Relaxed structures from a DFT study of the etch step HBr(g) → Br (on 3 Ag) + H (on 3 Ag) (HBr breaking its H-Br bond) on bare Ag(111)

They can include metastable forms and reference structures, such as a clean host or a free molecule. Learned potentials proposed many of the starting structures, and made any amorphous part.

A slab (Ag64BrH), relaxed in r2SCAN+rVV10 with the first 32 atoms held:
66
Lattice="11.5303 0 0 -5.7651 9.9855 0 0 0 22.5" pbc="T T F"
Ag 0 1.664 6
Ag 2.883 1.664 6
Ag 5.765 1.664 6
Ag 8.648 1.664 6
Ag -1.441 4.161 6
Ag 1.441 4.161 6
Ag 4.324 4.161 6
Ag 7.206 4.161 6
Ag -2.883 6.657 6
Ag 0 6.657 6
Ag 2.883 6.657 6
Ag 5.765 6.657 6
Ag -4.324 9.153 6
Ag -1.441 9.153 6
Ag 1.441 9.153 6
Ag 4.324 9.153 6
Ag 1.441 0.832 8.354
Ag 4.324 0.832 8.354
Ag 7.206 0.832 8.354
Ag 10.089 0.832 8.354
Ag 0 3.329 8.354
Ag 2.883 3.329 8.354
Ag 5.765 3.329 8.354
Ag 8.648 3.329 8.354
Ag -1.441 5.825 8.354
Ag 1.441 5.825 8.354
Ag 4.324 5.825 8.354
Ag 7.206 5.825 8.354
Ag -2.883 8.321 8.354
Ag 0 8.321 8.354
Ag 2.883 8.321 8.354
Ag 5.765 8.321 8.354
Ag 2.874 0.005 10.691
Ag 5.757 0.006 10.689
Ag 8.642 0.005 10.693
Ag 11.522 0.004 10.692
Ag 1.434 2.5 10.692
Ag 4.316 2.501 10.694
Ag 7.199 2.501 10.696
Ag 10.081 2.499 10.693
Ag -0.007 4.997 10.697
Ag 2.874 4.997 10.695
Ag 5.758 4.998 10.694
Ag 8.64 4.997 10.695
Ag -1.449 7.493 10.696
Ag 1.434 7.493 10.696
Ag 4.316 7.493 10.694
Ag 7.198 7.494 10.694
Ag -0.009 1.667 13.038
Ag 2.872 1.67 13.04
Ag 5.756 1.67 13.043
Ag 8.639 1.67 13.04
Ag -1.452 4.162 13.037
Ag 1.435 4.161 13.039
Ag 4.315 4.164 13.041
Ag 7.196 4.165 13.041
Ag -2.896 6.661 13.038
Ag -0.01 6.652 13.039
Ag 2.878 6.66 13.039
Ag 5.755 6.661 13.041
Ag -4.332 9.16 13.037
Ag -1.45 9.167 13.034
Ag 1.433 9.167 13.032
Ag 4.314 9.158 13.039
H -0.034 8.33 15.037
Br 0.029 7.615 16.305
